Relaxed surfaces of Rh2Ni17O20 (P-1)

Miller indices refer to the conventional cell with roughly a = 5.1 Å, b = 5.1 Å, c = 14.2 Å, alpha = 93.5°, beta = 93.5°, gamma = 80.4°. A slab's termination, or an adsorbate's site, needn't be the most stable one. Unless it was free, the lattice is the bulk crystal's, which may come from another functional.

A (11-6) slab with H2O added as an adsorbate (H2Ni68O81Rh8, net moment 8 μB), relaxed in r2SCAN with the first 39 atoms held:
159
Lattice="6.6012 0 0 0.1627 26.4097 0 0 0 20.9026" pbc="T T F"
O 6.615 6.609 5.765
Ni 1.993 0.675 6.02
O 3.957 1.067 6.045
Rh 5.841 1.971 5.962
O 1.139 2.584 6.007
Rh 0.716 4.668 5.96
Ni 4.683 5.965 6.034
O 0.168 26.395 6.045
O 5.438 4.014 6.068
O 2.65 5.524 6.086
Ni 1.94 7.354 6.099
O 4.078 7.99 6.108
Ni 6.057 8.565 6.135
O 1.381 9.299 6.112
Ni 3.39 9.97 6.074
O 5.374 10.626 6.113
Ni 0.732 11.262 6.133
O 2.771 18.465 6.147
Ni 4.749 19.126 6.145
O 0.136 19.778 6.128
Ni 2.111 20.436 6.129
O 4.094 21.09 6.108
Ni 6.075 21.746 6.11
O 1.457 22.402 6.094
Ni 3.43 23.059 6.093
O 5.433 23.707 6.075
Ni 0.806 24.372 6.075
O 2.748 25.014 6.06
Ni 4.75 25.639 6.065
O 2.729 11.933 6.157
Ni 4.718 12.58 6.169
O 0.1 13.234 6.154
Ni 2.082 13.888 6.188
O 4.073 14.543 6.185
Ni 6.054 15.201 6.184
O 1.441 15.847 6.181
Ni 3.419 16.507 6.181
O 5.406 17.158 6.16
Ni 0.783 17.814 6.166
O 0.742 4.477 7.942
Ni 3.935 1.308 8.032
O 5.922 1.96 8.007
Ni 1.387 2.597 8.025
O 1.979 0.633 8.086
Ni 5.29 3.982 8.071
Rh 2.641 5.282 8.087
O 4.536 5.937 8.094
O 3.383 9.903 8.054
Ni 1.476 22.43 8.141
O 3.459 23.084 8.142
Ni 5.439 23.742 8.126
O 0.817 24.406 8.124
Ni 2.799 25.068 8.098
O 4.787 25.715 8.125
Ni 6.763 26.381 8.083
O 3.33 3.328 8.211
O 2.157 7.308 8.151
Rh 4.057 7.962 8.151
O 5.986 8.746 8.163
Ni 1.419 9.258 8.17
Ni 5.332 10.615 8.186
O 0.803 11.242 8.187
Ni 2.762 11.871 8.203
O 4.701 12.552 8.233
Ni 0.117 13.222 8.197
O 2.117 13.857 8.239
Ni 4.082 14.527 8.222
O 6.079 15.207 8.244
Ni 1.459 15.844 8.235
O 3.438 16.508 8.239
Ni 5.426 17.162 8.221
O 0.808 17.817 8.223
Ni 2.787 18.48 8.198
O 4.775 19.133 8.2
Ni 0.153 19.794 8.178
O 2.136 20.453 8.179
Ni 4.115 21.112 8.157
O 6.099 21.766 8.161
O 0.013 0.007 10.163
Ni 1.999 0.659 10.17
O 3.989 1.308 10.158
Ni 5.959 1.971 10.178
O 1.315 2.642 10.153
Ni 3.331 3.275 10.2
O 5.353 3.937 10.16
Ni 0.689 4.63 10.197
O 2.647 5.26 10.214
Ni 4.719 5.886 10.215
Ni 2.03 7.245 10.23
O 4.065 7.754 10.238
O 0.115 13.184 10.193
O 4.13 21.138 10.237
Ni 6.112 21.798 10.241
O 1.49 22.457 10.22
Ni 3.472 23.117 10.22
O 5.453 23.77 10.205
Ni 0.833 24.433 10.203
O 2.808 25.091 10.183
Ni 4.796 25.748 10.186
O 0.067 6.596 10.346
Rh 5.993 8.54 10.251
O 1.29 9.2 10.251
O 5.514 10.562 10.309
Rh 0.807 11.219 10.315
Ni 4.751 12.522 10.326
O 4.132 14.54 10.301
Ni 6.083 15.149 10.318
Ni 3.467 16.521 10.316
O 5.46 17.144 10.334
Ni 0.826 17.836 10.314
O 2.813 18.503 10.281
Ni 4.792 19.16 10.274
O 0.166 19.821 10.259
Ni 2.151 20.482 10.257
Ni 2.078 13.904 10.359
O 1.431 15.857 10.352
O 2.708 12.013 10.454
Ni 0.038 -0.001 12.219
O 2.015 0.657 12.219
Ni 4.003 1.305 12.216
O 5.983 1.96 12.214
Ni 1.372 2.617 12.212
O 3.354 3.269 12.245
Ni 5.337 3.924 12.232
O 0.724 4.57 12.243
Ni 2.837 25.103 12.234
O 4.815 25.756 12.239
Ni 2.721 5.243 12.267
O 4.679 5.876 12.288
Ni 0.061 6.535 12.327
O 2.07 7.205 12.288
Ni 3.994 7.943 12.266
O 5.972 8.513 12.294
Ni 1.509 9.152 12.303
O 0.797 10.981 12.315
O 4.618 12.487 12.328
O 3.512 16.545 12.337
Ni 2.827 18.561 12.329
O 4.8 19.218 12.319
Ni 0.205 19.871 12.307
O 2.174 20.523 12.304
Ni 4.153 21.18 12.287
O 6.131 21.828 12.29
Ni 1.513 22.486 12.27
O 3.488 23.139 12.269
Ni 5.475 23.793 12.254
O 0.85 24.45 12.251
Ni 5.368 10.543 12.368
Rh 2.733 11.837 12.437
O 2.343 13.941 12.351
Rh 4.229 14.525 12.45
Ni 1.577 15.878 12.405
Ni 5.478 17.321 12.396
O 0.887 17.919 12.355
O 3.431 9.896 12.636
O 6.218 15.477 12.715
H 6.013 15.168 13.637
O 4.478 14.616 14.4
H 4.578 13.708 14.711

A (11-6) slab with NH3 added as an adsorbate (H3NNi68O80Rh8, net moment 8 μB), relaxed in r2SCAN with the first 39 atoms held:
160
Lattice="6.6012 0 0 0.1627 26.4097 0 0 0 20.9026" pbc="T T F"
O 6.615 6.609 5.765
Ni 1.993 0.675 6.02
O 3.957 1.067 6.045
Rh 5.841 1.971 5.962
O 1.139 2.584 6.007
Rh 0.716 4.668 5.96
Ni 4.683 5.965 6.034
O 0.168 26.395 6.045
O 5.438 4.014 6.068
O 2.65 5.524 6.086
Ni 1.94 7.354 6.099
O 4.078 7.99 6.108
Ni 6.057 8.565 6.135
O 1.381 9.299 6.112
Ni 3.39 9.97 6.074
O 5.374 10.626 6.113
Ni 0.732 11.262 6.133
O 2.771 18.465 6.147
Ni 4.749 19.126 6.145
O 0.136 19.778 6.128
Ni 2.111 20.436 6.129
O 4.094 21.09 6.108
Ni 6.075 21.746 6.11
O 1.457 22.402 6.094
Ni 3.43 23.059 6.093
O 5.433 23.707 6.075
Ni 0.806 24.372 6.075
O 2.748 25.014 6.06
Ni 4.75 25.639 6.065
O 2.729 11.933 6.157
Ni 4.718 12.58 6.169
O 0.1 13.234 6.154
Ni 2.082 13.888 6.188
O 4.073 14.543 6.185
Ni 6.054 15.201 6.184
O 1.441 15.847 6.181
Ni 3.419 16.507 6.181
O 5.406 17.158 6.16
Ni 0.783 17.814 6.166
O 0.744 4.476 7.944
Ni 3.94 1.308 8.029
O 5.927 1.96 8.03
Ni 1.385 2.595 8.027
O 1.98 0.635 8.087
Ni 5.291 3.98 8.069
Rh 2.642 5.28 8.086
O 4.537 5.935 8.094
O 2.158 7.304 8.149
O 3.384 9.901 8.054
Ni 1.474 22.429 8.141
O 3.457 23.087 8.142
Ni 5.438 23.741 8.127
O 0.816 24.406 8.124
Ni 2.798 25.067 8.1
O 4.786 25.716 8.125
Ni 0.162 26.379 8.084
O 3.329 3.325 8.211
Rh 4.057 7.961 8.151
O 5.985 8.746 8.163
Ni 1.421 9.257 8.17
Ni 5.333 10.617 8.187
O 0.806 11.239 8.189
Ni 2.763 11.875 8.203
O 4.7 12.555 8.24
Ni 0.121 13.228 8.202
O 2.13 13.857 8.246
Ni 4.092 14.532 8.232
O 6.075 15.198 8.244
Ni 1.457 15.844 8.229
O 3.441 16.505 8.236
Ni 5.425 17.164 8.212
O 0.811 17.823 8.216
Ni 2.788 18.48 8.195
O 4.77 19.144 8.194
Ni 0.15 19.795 8.177
O 2.133 20.456 8.179
Ni 4.113 21.113 8.157
O 6.097 21.769 8.161
O 0.011 0.003 10.165
Ni 1.996 0.655 10.171
O 3.987 1.304 10.159
Ni 5.958 1.965 10.172
O 1.315 2.637 10.153
Ni 3.333 3.269 10.199
O 5.353 3.934 10.16
Ni 0.688 4.623 10.195
O 2.648 5.254 10.214
Ni 4.72 5.88 10.213
Ni 2.032 7.239 10.229
O 4.066 7.75 10.239
Rh 5.997 8.534 10.248
O 0.125 13.167 10.192
O 4.123 21.143 10.24
Ni 6.108 21.796 10.243
O 1.486 22.456 10.222
Ni 3.469 23.114 10.223
O 5.45 23.769 10.207
Ni 0.83 24.428 10.205
O 2.806 25.089 10.185
Ni 4.794 25.745 10.187
O 0.067 6.589 10.344
O 1.296 9.187 10.251
O 5.519 10.557 10.305
Rh 0.812 11.217 10.314
Ni 4.763 12.533 10.332
O 1.478 15.874 10.312
Ni 3.462 16.523 10.317
O 5.434 17.2 10.274
Ni 0.823 17.843 10.299
O 2.805 18.505 10.279
Ni 4.783 19.168 10.272
O 0.162 19.826 10.259
Ni 2.146 20.48 10.258
Ni 2.073 13.907 10.375
O 4.14 14.541 10.361
Ni 6.116 15.191 10.365
O 2.708 12.025 10.461
O 2.013 0.651 12.221
Ni 4.002 1.297 12.216
O 5.982 1.954 12.216
Ni 1.37 2.608 12.21
O 3.353 3.262 12.247
Ni 5.337 3.914 12.23
O 0.724 4.561 12.242
Ni 2.834 25.095 12.234
O 4.812 25.75 12.242
Ni 0.198 26.402 12.219
Ni 2.721 5.232 12.265
O 4.68 5.867 12.289
Ni 0.063 6.523 12.324
O 2.07 7.193 12.291
Ni 3.997 7.928 12.266
O 5.978 8.5 12.294
Ni 1.505 9.135 12.301
O 0.795 10.964 12.319
O 4.615 12.473 12.341
Ni 5.478 17.273 12.322
O 0.876 17.901 12.344
Ni 2.815 18.539 12.322
O 4.789 19.204 12.328
Ni 0.191 19.852 12.305
O 2.163 20.51 12.309
Ni 4.146 21.164 12.289
O 6.126 21.82 12.294
Ni 1.508 22.474 12.27
O 3.483 23.132 12.274
Ni 5.471 23.784 12.255
O 0.847 24.443 12.255
Ni 5.367 10.527 12.358
Rh 2.73 11.813 12.437
O 2.297 13.911 12.401
O 6.106 15.435 12.367
Ni 1.465 15.82 12.363
O 3.456 16.513 12.37
Rh 4.213 14.525 12.459
O 3.436 9.878 12.648
N 4.284 14.462 14.5
H 3.578 13.821 14.849
H 5.202 14.13 14.778
H 4.122 15.376 14.912

A (11-6) slab with NH3 added as an adsorbate (H3NNi68O80Rh8, net moment 8 μB), relaxed in r2SCAN with the first 39 atoms held:
160
Lattice="6.6012 0 0 0.1627 26.4097 0 0 0 20.9026" pbc="T T F"
O 6.615 6.609 5.765
Ni 1.993 0.675 6.02
O 3.957 1.067 6.045
Rh 5.841 1.971 5.962
O 1.139 2.584 6.007
Rh 0.716 4.668 5.96
Ni 4.683 5.965 6.034
O 0.168 26.395 6.045
O 5.438 4.014 6.068
O 2.65 5.524 6.086
Ni 1.94 7.354 6.099
O 4.078 7.99 6.108
Ni 6.057 8.565 6.135
O 1.381 9.299 6.112
Ni 3.39 9.97 6.074
O 5.374 10.626 6.113
Ni 0.732 11.262 6.133
O 2.771 18.465 6.147
Ni 4.749 19.126 6.145
O 0.136 19.778 6.128
Ni 2.111 20.436 6.129
O 4.094 21.09 6.108
Ni 6.075 21.746 6.11
O 1.457 22.402 6.094
Ni 3.43 23.059 6.093
O 5.433 23.707 6.075
Ni 0.806 24.372 6.075
O 2.748 25.014 6.06
Ni 4.75 25.639 6.065
O 2.729 11.933 6.157
Ni 4.718 12.58 6.169
O 0.1 13.234 6.154
Ni 2.082 13.888 6.188
O 4.073 14.543 6.185
Ni 6.054 15.201 6.184
O 1.441 15.847 6.181
Ni 3.419 16.507 6.181
O 5.406 17.158 6.16
Ni 0.783 17.814 6.166
O 0.74 4.475 7.942
Ni 3.935 1.305 8.032
O 5.92 1.957 8.007
Ni 1.385 2.594 8.024
O 1.977 0.631 8.086
Ni 5.289 3.979 8.07
Rh 2.641 5.279 8.085
O 4.537 5.93 8.093
O 2.157 7.303 8.149
Rh 4.057 7.96 8.149
O 3.387 9.894 8.052
Ni 1.473 22.429 8.141
O 3.456 23.086 8.143
Ni 5.437 23.741 8.126
O 0.814 24.405 8.125
Ni 2.796 25.066 8.098
O 4.785 25.714 8.125
Ni 6.761 26.378 8.083
O 3.328 3.323 8.21
O 5.983 8.748 8.163
Ni 1.422 9.263 8.168
Ni 5.33 10.619 8.187
O 0.8 11.24 8.195
Ni 2.771 11.881 8.233
O 4.715 12.57 8.238
Ni 0.123 13.226 8.201
O 2.135 13.878 8.241
Ni 4.098 14.531 8.22
O 6.066 15.197 8.244
Ni 1.456 15.844 8.227
O 3.443 16.499 8.236
Ni 5.424 17.164 8.212
O 0.81 17.823 8.217
Ni 2.787 18.48 8.194
O 4.769 19.142 8.194
Ni 0.149 19.795 8.176
O 2.132 20.454 8.179
Ni 4.111 21.113 8.157
O 6.096 21.768 8.162
O 0.009 0.003 10.165
Ni 1.996 0.653 10.17
O 3.986 1.303 10.159
Ni 5.956 1.965 10.178
O 1.313 2.636 10.153
Ni 3.328 3.268 10.199
O 5.351 3.931 10.16
Ni 0.687 4.623 10.193
O 2.645 5.252 10.213
Ni 4.718 5.878 10.21
Ni 2.028 7.239 10.223
O 4.063 7.745 10.238
Rh 5.991 8.534 10.245
O 1.288 9.187 10.246
O 0.117 13.171 10.193
O 4.119 21.142 10.24
Ni 6.104 21.795 10.242
O 1.482 22.456 10.222
Ni 3.466 23.113 10.222
O 5.447 23.767 10.207
Ni 0.828 24.428 10.204
O 2.804 25.088 10.185
Ni 4.792 25.743 10.187
O 0.064 6.589 10.34
O 5.507 10.555 10.313
Rh 0.804 11.215 10.314
Ni 4.752 12.514 10.338
O 1.472 15.868 10.316
Ni 3.454 16.529 10.311
O 5.429 17.193 10.277
Ni 0.817 17.843 10.298
O 2.8 18.505 10.276
Ni 4.779 19.168 10.272
O 0.158 19.824 10.258
Ni 2.142 20.48 10.257
O 2.731 12.02 10.368
Ni 2.067 13.893 10.362
O 4.132 14.543 10.383
Ni 6.119 15.187 10.37
O 2.011 0.65 12.221
Ni 3.999 1.296 12.215
O 5.979 1.953 12.216
Ni 1.369 2.608 12.21
O 3.35 3.261 12.247
Ni 5.334 3.915 12.229
O 0.721 4.562 12.242
Ni 2.831 25.093 12.234
O 4.81 25.749 12.243
Ni 0.196 26.4 12.22
Ni 2.717 5.232 12.262
O 4.677 5.867 12.289
Ni 0.06 6.524 12.32
O 2.065 7.192 12.288
Ni 3.994 7.921 12.262
O 5.972 8.503 12.294
Ni 1.509 9.138 12.283
Ni 5.349 10.524 12.344
O 0.804 10.976 12.323
Ni 5.465 17.274 12.333
O 0.867 17.898 12.342
Ni 2.808 18.542 12.322
O 4.782 19.204 12.327
Ni 0.184 19.852 12.305
O 2.157 20.508 12.308
Ni 4.141 21.164 12.289
O 6.122 21.819 12.294
Ni 1.503 22.474 12.27
O 3.479 23.13 12.274
Ni 5.467 23.783 12.255
O 0.844 24.443 12.255
O 4.603 12.496 12.359
O 2.302 13.919 12.387
Rh 4.205 14.541 12.432
O 6.094 15.436 12.366
Ni 1.456 15.839 12.37
O 3.442 16.517 12.356
Rh 2.709 11.847 12.462
O 3.433 9.861 12.647
N 2.649 11.77 14.505
H 2.941 10.822 14.737
H 1.704 11.936 14.835
H 3.277 12.434 14.947

A (11-6) slab with NH3 added as an adsorbate (H3NNi68O80Rh8, net moment 8 μB), relaxed in r2SCAN with the first 39 atoms held:
160
Lattice="6.6012 0 0 0.1627 26.4097 0 0 0 20.9026" pbc="T T F"
O 6.615 6.609 5.765
Ni 1.993 0.675 6.02
O 3.957 1.067 6.045
Rh 5.841 1.971 5.962
O 1.139 2.584 6.007
Rh 0.716 4.668 5.96
Ni 4.683 5.965 6.034
O 0.168 26.395 6.045
O 5.438 4.014 6.068
O 2.65 5.524 6.086
Ni 1.94 7.354 6.099
O 4.078 7.99 6.108
Ni 6.057 8.565 6.135
O 1.381 9.299 6.112
Ni 3.39 9.97 6.074
O 5.374 10.626 6.113
Ni 0.732 11.262 6.133
O 2.771 18.465 6.147
Ni 4.749 19.126 6.145
O 0.136 19.778 6.128
Ni 2.111 20.436 6.129
O 4.094 21.09 6.108
Ni 6.075 21.746 6.11
O 1.457 22.402 6.094
Ni 3.43 23.059 6.093
O 5.433 23.707 6.075
Ni 0.806 24.372 6.075
O 2.748 25.014 6.06
Ni 4.75 25.639 6.065
O 2.729 11.933 6.157
Ni 4.718 12.58 6.169
O 0.1 13.234 6.154
Ni 2.082 13.888 6.188
O 4.073 14.543 6.185
Ni 6.054 15.201 6.184
O 1.441 15.847 6.181
Ni 3.419 16.507 6.181
O 5.406 17.158 6.16
Ni 0.783 17.814 6.166
O 0.743 4.476 7.942
Ni 3.935 1.305 8.032
O 5.922 1.959 8.007
Ni 1.387 2.595 8.024
O 1.978 0.631 8.086
Ni 5.291 3.98 8.07
Rh 2.642 5.28 8.086
O 4.537 5.937 8.093
O 2.159 7.306 8.149
O 3.382 9.903 8.055
Ni 1.473 22.429 8.141
O 3.456 23.086 8.143
Ni 5.437 23.741 8.126
O 0.815 24.406 8.124
Ni 2.797 25.066 8.099
O 4.786 25.715 8.125
Ni 6.762 26.379 8.083
O 3.331 3.325 8.21
Rh 4.059 7.963 8.152
O 5.985 8.749 8.165
Ni 1.42 9.258 8.169
Ni 5.332 10.618 8.194
O 0.803 11.243 8.182
Ni 2.764 11.873 8.204
O 4.702 12.565 8.241
Ni 0.124 13.228 8.2
O 2.14 13.862 8.245
Ni 4.099 14.53 8.223
O 6.07 15.195 8.242
Ni 1.458 15.844 8.228
O 3.443 16.496 8.235
Ni 5.425 17.164 8.212
O 0.812 17.821 8.216
Ni 2.787 18.48 8.195
O 4.77 19.142 8.194
Ni 0.15 19.795 8.177
O 2.133 20.454 8.179
Ni 4.112 21.114 8.157
O 6.097 21.768 8.161
O 0.011 0.004 10.164
Ni 1.998 0.654 10.17
O 3.989 1.304 10.158
Ni 5.959 1.966 10.178
O 1.316 2.636 10.152
Ni 3.331 3.27 10.198
O 5.354 3.932 10.159
Ni 0.691 4.624 10.193
O 2.65 5.254 10.213
Ni 4.723 5.881 10.212
Ni 2.033 7.239 10.226
O 4.068 7.749 10.241
O 1.296 9.19 10.247
O 0.134 13.176 10.189
O 4.121 21.143 10.239
Ni 6.106 21.796 10.242
O 1.484 22.456 10.222
Ni 3.467 23.114 10.223
O 5.449 23.768 10.207
Ni 0.83 24.429 10.204
O 2.805 25.088 10.185
Ni 4.793 25.743 10.187
O 0.071 6.587 10.339
Rh 5.998 8.538 10.254
O 5.527 10.561 10.323
Rh 0.819 11.219 10.309
Ni 4.779 12.511 10.336
O 1.477 15.869 10.314
Ni 3.457 16.532 10.315
O 5.432 17.195 10.276
Ni 0.819 17.844 10.3
O 2.801 18.506 10.274
Ni 4.781 19.169 10.272
O 0.16 19.825 10.258
Ni 2.143 20.481 10.258
O 2.723 12.032 10.448
Ni 2.075 13.907 10.37
O 4.137 14.547 10.378
Ni 6.122 15.193 10.368
O 2.014 0.65 12.221
Ni 4.002 1.296 12.215
O 5.982 1.953 12.215
Ni 1.373 2.609 12.21
O 3.355 3.261 12.247
Ni 5.339 3.916 12.229
O 0.726 4.56 12.242
Ni 2.833 25.094 12.234
O 4.812 25.749 12.242
Ni 0.198 26.4 12.219
Ni 2.724 5.233 12.263
O 4.683 5.867 12.288
Ni 0.066 6.522 12.319
O 2.077 7.19 12.289
Ni 4.003 7.935 12.26
O 5.986 8.488 12.297
Ni 1.515 9.135 12.289
O 0.845 10.986 12.3
O 4.634 12.514 12.331
Ni 5.467 17.274 12.333
O 0.866 17.897 12.341
Ni 2.81 18.539 12.323
O 4.786 19.206 12.325
Ni 0.186 19.852 12.306
O 2.159 20.509 12.307
Ni 4.143 21.164 12.289
O 6.124 21.82 12.293
Ni 1.505 22.473 12.271
O 3.481 23.131 12.274
Ni 5.469 23.783 12.255
O 0.845 24.443 12.254
Rh 2.76 11.819 12.428
O 2.325 13.91 12.394
Rh 4.214 14.536 12.434
O 6.099 15.436 12.36
Ni 1.464 15.833 12.374
O 3.441 16.531 12.356
Ni 5.421 10.539 12.484
O 3.381 9.867 12.662
N 5.54 10.734 14.506
H 5.773 11.709 14.654
H 4.636 10.539 14.922
H 6.24 10.162 14.963

A (11-6) slab with NH3 added as an adsorbate (H3NNi68O80Rh8, net moment 8 μB), relaxed in r2SCAN with the first 39 atoms held:
160
Lattice="6.6012 0 0 0.1627 26.4097 0 0 0 20.9026" pbc="T T F"
O 6.615 6.609 5.765
Ni 1.993 0.675 6.02
O 3.957 1.067 6.045
Rh 5.841 1.971 5.962
O 1.139 2.584 6.007
Rh 0.716 4.668 5.96
Ni 4.683 5.965 6.034
O 0.168 26.395 6.045
O 5.438 4.014 6.068
O 2.65 5.524 6.086
Ni 1.94 7.354 6.099
O 4.078 7.99 6.108
Ni 6.057 8.565 6.135
O 1.381 9.299 6.112
Ni 3.39 9.97 6.074
O 5.374 10.626 6.113
Ni 0.732 11.262 6.133
O 2.771 18.465 6.147
Ni 4.749 19.126 6.145
O 0.136 19.778 6.128
Ni 2.111 20.436 6.129
O 4.094 21.09 6.108
Ni 6.075 21.746 6.11
O 1.457 22.402 6.094
Ni 3.43 23.059 6.093
O 5.433 23.707 6.075
Ni 0.806 24.372 6.075
O 2.748 25.014 6.06
Ni 4.75 25.639 6.065
O 2.729 11.933 6.157
Ni 4.718 12.58 6.169
O 0.1 13.234 6.154
Ni 2.082 13.888 6.188
O 4.073 14.543 6.185
Ni 6.054 15.201 6.184
O 1.441 15.847 6.181
Ni 3.419 16.507 6.181
O 5.406 17.158 6.16
Ni 0.783 17.814 6.166
O 0.744 4.476 7.941
Ni 3.936 1.306 8.031
O 5.923 1.96 8.008
Ni 1.387 2.595 8.025
O 1.978 0.633 8.086
Ni 5.291 3.98 8.07
Rh 2.642 5.28 8.086
O 4.537 5.935 8.093
O 2.159 7.305 8.15
O 3.386 9.903 8.054
Ni 1.472 22.429 8.141
O 3.456 23.087 8.142
Ni 5.437 23.742 8.126
O 0.814 24.407 8.124
Ni 2.797 25.067 8.098
O 4.786 25.716 8.125
Ni 6.762 26.379 8.083
O 3.331 3.325 8.211
Rh 4.059 7.961 8.151
O 5.987 8.745 8.163
Ni 1.422 9.257 8.169
Ni 5.335 10.615 8.185
O 0.806 11.24 8.187
Ni 2.765 11.875 8.204
O 4.703 12.56 8.238
Ni 0.124 13.229 8.201
O 2.136 13.859 8.248
Ni 4.097 14.534 8.226
O 6.07 15.194 8.243
Ni 1.456 15.844 8.238
O 3.441 16.499 8.236
Ni 5.424 17.163 8.212
O 0.811 17.821 8.218
Ni 2.785 18.479 8.195
O 4.768 19.143 8.193
Ni 0.149 19.794 8.177
O 2.132 20.455 8.178
Ni 4.111 21.114 8.156
O 6.096 21.769 8.161
O 0.011 0.005 10.164
Ni 1.997 0.655 10.17
O 3.988 1.305 10.158
Ni 5.959 1.966 10.177
O 1.316 2.638 10.153
Ni 3.332 3.27 10.199
O 5.355 3.933 10.159
Ni 0.692 4.623 10.195
O 2.65 5.254 10.214
Ni 4.723 5.88 10.212
Ni 2.036 7.238 10.229
O 4.071 7.748 10.238
Rh 6.001 8.532 10.248
O 1.299 9.187 10.249
O 0.125 13.167 10.192
O 4.118 21.145 10.238
Ni 6.104 21.798 10.241
O 1.482 22.459 10.221
Ni 3.466 23.116 10.222
O 5.447 23.77 10.206
Ni 0.828 24.43 10.204
O 2.804 25.091 10.184
Ni 4.793 25.745 10.187
O 0.071 6.589 10.343
O 5.522 10.555 10.308
Rh 0.814 11.215 10.313
Ni 4.768 12.52 10.324
O 4.126 14.535 10.344
O 1.474 15.864 10.345
Ni 3.449 16.527 10.317
O 5.432 17.197 10.269
Ni 0.818 17.84 10.308
O 2.798 18.508 10.275
Ni 4.778 19.169 10.27
O 0.156 19.828 10.255
Ni 2.14 20.482 10.256
O 2.71 12.021 10.448
Ni 2.067 13.909 10.383
Ni 6.121 15.191 10.374
O 2.013 0.652 12.22
Ni 4.002 1.298 12.215
O 5.982 1.955 12.214
Ni 1.372 2.609 12.211
O 3.355 3.262 12.247
Ni 5.339 3.916 12.23
O 0.726 4.561 12.242
Ni 2.832 25.097 12.234
O 4.811 25.752 12.242
Ni 0.198 26.403 12.219
Ni 2.724 5.232 12.265
O 4.684 5.869 12.288
Ni 0.069 6.523 12.324
O 2.074 7.19 12.289
Ni 4.005 7.922 12.268
O 5.988 8.501 12.292
Ni 1.517 9.134 12.299
O 0.814 10.967 12.316
O 4.629 12.473 12.328
O 6.059 15.421 12.35
Ni 5.454 17.274 12.318
O 0.852 17.929 12.348
Ni 2.803 18.546 12.317
O 4.774 19.211 12.326
Ni 0.18 19.86 12.302
O 2.157 20.516 12.307
Ni 4.139 21.169 12.286
O 6.12 21.825 12.293
Ni 1.503 22.478 12.269
O 3.479 23.136 12.273
Ni 5.467 23.787 12.254
O 0.844 24.446 12.254
Ni 5.379 10.519 12.361
Rh 2.756 11.805 12.43
O 2.328 13.859 12.397
Rh 4.204 14.521 12.436
O 3.482 16.531 12.352
Ni 1.45 15.847 12.482
O 3.452 9.861 12.643
N 1.404 15.681 14.513
H 1.131 14.718 14.673
H 0.714 16.29 14.937
H 2.296 15.845 14.965
